Relaxed structures from a DFT study of interstitial H at the ⟨100⟩ edge dislocation in W (Im-3m)

They can include metastable forms and reference structures, such as a clean host or a free molecule. Learned potentials proposed many of the starting structures, and made any amorphous part.

The defect in the perfect supercell (HW252), relaxed in PBEsol with the first 36 atoms held:
253
Lattice="22.0824 0 0 11.0412 20.0759 0 0 0 8.9226" pbc="T T T"
W 12.619 4.461 0
W 11.041 6.692 0
W 14.196 6.692 0
W 6.309 8.923 0
W 20.505 11.153 0
W 23.66 11.153 0
W 26.814 11.153 0
W 22.082 13.384 0
W 23.66 15.615 0
W 12.619 2.231 2.231
W 11.041 4.461 2.231
W 9.464 6.692 2.231
W 12.619 6.692 2.231
W 7.887 8.923 2.231
W 17.35 8.923 2.231
W 22.082 11.153 2.231
W 25.237 11.153 2.231
W 23.66 13.384 2.231
W 12.619 4.461 4.461
W 11.041 6.692 4.461
W 14.196 6.692 4.461
W 6.309 8.923 4.461
W 20.505 11.153 4.461
W 23.66 11.153 4.461
W 26.814 11.153 4.461
W 22.082 13.384 4.461
W 23.66 15.615 4.461
W 12.619 2.231 6.692
W 11.041 4.461 6.692
W 9.464 6.692 6.692
W 12.619 6.692 6.692
W 7.887 8.923 6.692
W 17.35 8.923 6.692
W 22.082 11.153 6.692
W 25.237 11.153 6.692
W 23.66 13.384 6.692
W 3.213 0.021 0.019
W 6.316 0.002 0
W 9.466 0 0
W 12.619 0 0
W 15.772 0 0
W 18.921 0.001 0.001
W 22.024 0.021 0.018
W 4.743 2.243 0
W 7.89 2.233 0
W 11.042 2.231 0
W 14.195 2.231 0
W 17.347 2.233 0
W 20.495 2.243 0
W 3.156 4.465 0
W 6.312 4.466 0
W 9.465 4.462 0
W 15.772 4.462 0
W 18.925 4.466 0
W 22.081 4.465 -0.001
W 4.733 6.694 0
W 7.887 6.693 0
W 17.349 6.693 0
W 20.505 6.694 0
W 23.66 6.693 -0.001
W 9.464 8.922 0
W 12.618 8.922 0
W 15.773 8.923 0
W 18.928 8.923 0
W 22.082 8.924 0
W 25.237 8.923 0
W 7.886 11.152 0
W 11.04 11.15 0
W 14.196 11.151 0
W 17.351 11.152 0
W 9.461 13.379 0
W 12.619 13.378 0
W 15.776 13.38 0
W 18.929 13.383 0
W 25.237 13.384 0
W 28.39 13.383 0
W 11.034 15.6 0
W 14.202 15.6 0
W 17.353 15.612 0
W 20.506 15.614 0
W 26.813 15.614 0
W 29.966 15.611 0
W 12.618 17.781 0.02
W 15.777 17.839 0
W 18.93 17.844 0
W 22.083 17.845 0
W 25.237 17.845 0
W 28.39 17.844 0
W 31.542 17.839 0
W 1.577 0 2.237
W 4.745 0.002 2.237
W 7.89 0 2.232
W 11.042 0 2.231
W 14.195 0 2.231
W 17.347 0 2.231
W 20.493 0.002 2.237
W 3.158 2.235 2.231
W 6.314 2.234 2.232
W 9.466 2.231 2.231
W 15.772 2.231 2.231
W 18.923 2.234 2.232
W 22.079 2.235 2.231
W 4.734 4.465 2.231
W 7.888 4.463 2.231
W 14.195 4.462 2.231
W 17.348 4.463 2.231
W 20.503 4.465 2.231
W 23.66 4.463 2.23
W 6.31 6.694 2.231
W 15.773 6.692 2.231
W 18.927 6.694 2.231
W 22.082 6.693 2.23
W 25.237 6.693 2.23
W 11.041 8.921 2.231
W 14.196 8.922 2.231
W 20.505 8.923 2.23
W 23.66 8.923 2.23
W 26.814 8.923 2.231
W 6.309 11.153 2.231
W 9.463 11.152 2.231
W 12.618 11.151 2.231
W 15.773 11.152 2.231
W 18.928 11.153 2.231
W 7.885 13.382 2.231
W 11.04 13.38 2.232
W 14.197 13.38 2.232
W 17.352 13.382 2.231
W 20.506 13.383 2.231
W 26.814 13.383 2.231
W 9.462 15.611 2.232
W 12.618 15.608 2.233
W 15.775 15.611 2.232
W 18.93 15.613 2.231
W 22.083 15.614 2.231
W 25.237 15.614 2.231
W 28.39 15.613 2.231
W 11.036 17.844 2.233
W 14.201 17.844 2.233
W 17.355 17.844 2.231
W 20.506 17.845 2.231
W 23.66 17.845 2.231
W 26.813 17.845 2.231
W 29.965 17.844 2.231
W 3.162 0.001 4.451
W 6.314 0 4.462
W 9.466 0 4.462
W 12.619 0 4.462
W 15.771 0 4.461
W 18.923 0 4.463
W 22.075 0.001 4.45
W 1.578 2.234 4.455
W 4.735 2.234 4.46
W 7.889 2.232 4.462
W 11.042 2.231 4.462
W 14.195 2.231 4.462
W 17.348 2.232 4.462
W 20.502 2.234 4.461
W 3.155 4.463 4.461
W 6.311 4.463 4.461
W 9.465 4.462 4.462
W 15.772 4.462 4.461
W 18.926 4.463 4.461
W 22.082 4.463 4.461
W 4.733 6.694 4.461
W 7.887 6.693 4.461
W 17.35 6.693 4.461
W 20.504 6.694 4.461
W 23.66 6.693 4.46
W 9.464 8.922 4.461
W 12.618 8.922 4.462
W 15.773 8.922 4.461
W 18.928 8.923 4.461
W 22.082 8.923 4.461
W 25.237 8.923 4.461
W 7.886 11.152 4.462
W 11.041 11.151 4.462
W 14.196 11.151 4.462
W 17.351 11.153 4.462
W 9.463 13.382 4.462
W 12.618 13.382 4.462
W 15.774 13.383 4.462
W 18.929 13.383 4.461
W 25.237 13.384 4.461
W 28.39 13.383 4.462
W 11.041 15.613 4.461
W 14.196 15.613 4.462
W 17.352 15.613 4.462
W 20.506 15.614 4.462
W 26.813 15.614 4.462
W 29.967 15.613 4.462
W 12.619 17.841 4.458
W 15.777 17.844 4.461
W 18.93 17.845 4.462
W 22.083 17.845 4.462
W 25.237 17.845 4.462
W 28.389 17.845 4.462
W 31.543 17.843 4.461
W 1.576 0.02 6.629
W 4.736 0.001 6.687
W 7.888 0 6.692
W 11.042 0 6.692
W 14.195 0 6.692
W 17.348 0 6.693
W 20.5 0.001 6.688
W 3.16 2.236 6.691
W 6.313 2.233 6.691
W 9.465 2.231 6.692
W 15.772 2.231 6.692
W 18.924 2.233 6.691
W 22.078 2.235 6.691
W 4.734 4.465 6.691
W 7.888 4.463 6.692
W 14.195 4.462 6.692
W 17.349 4.463 6.692
W 20.503 4.465 6.691
W 23.66 4.464 6.689
W 6.31 6.694 6.691
W 15.773 6.692 6.692
W 18.927 6.694 6.691
W 22.082 6.694 6.691
W 25.237 6.694 6.691
W 11.041 8.922 6.692
W 14.196 8.922 6.692
W 20.505 8.923 6.692
W 23.66 8.923 6.692
W 26.814 8.923 6.692
W 6.309 11.153 6.692
W 9.463 11.152 6.692
W 12.618 11.152 6.692
W 15.773 11.152 6.692
W 18.928 11.153 6.692
W 7.885 13.382 6.692
W 11.04 13.38 6.691
W 14.197 13.381 6.691
W 17.352 13.382 6.692
W 20.506 13.383 6.692
W 26.814 13.383 6.692
W 9.461 15.61 6.692
W 12.618 15.609 6.69
W 15.775 15.611 6.692
W 18.929 15.613 6.692
W 22.083 15.614 6.692
W 25.236 15.614 6.692
W 28.39 15.613 6.692
W 11.032 17.838 6.686
W 14.204 17.838 6.686
W 17.354 17.844 6.693
W 20.506 17.845 6.692
W 23.66 17.845 6.692
W 26.813 17.845 6.693
W 29.965 17.844 6.693
H 12.62 19.517 8.361
W 1.578 2.244 8.922
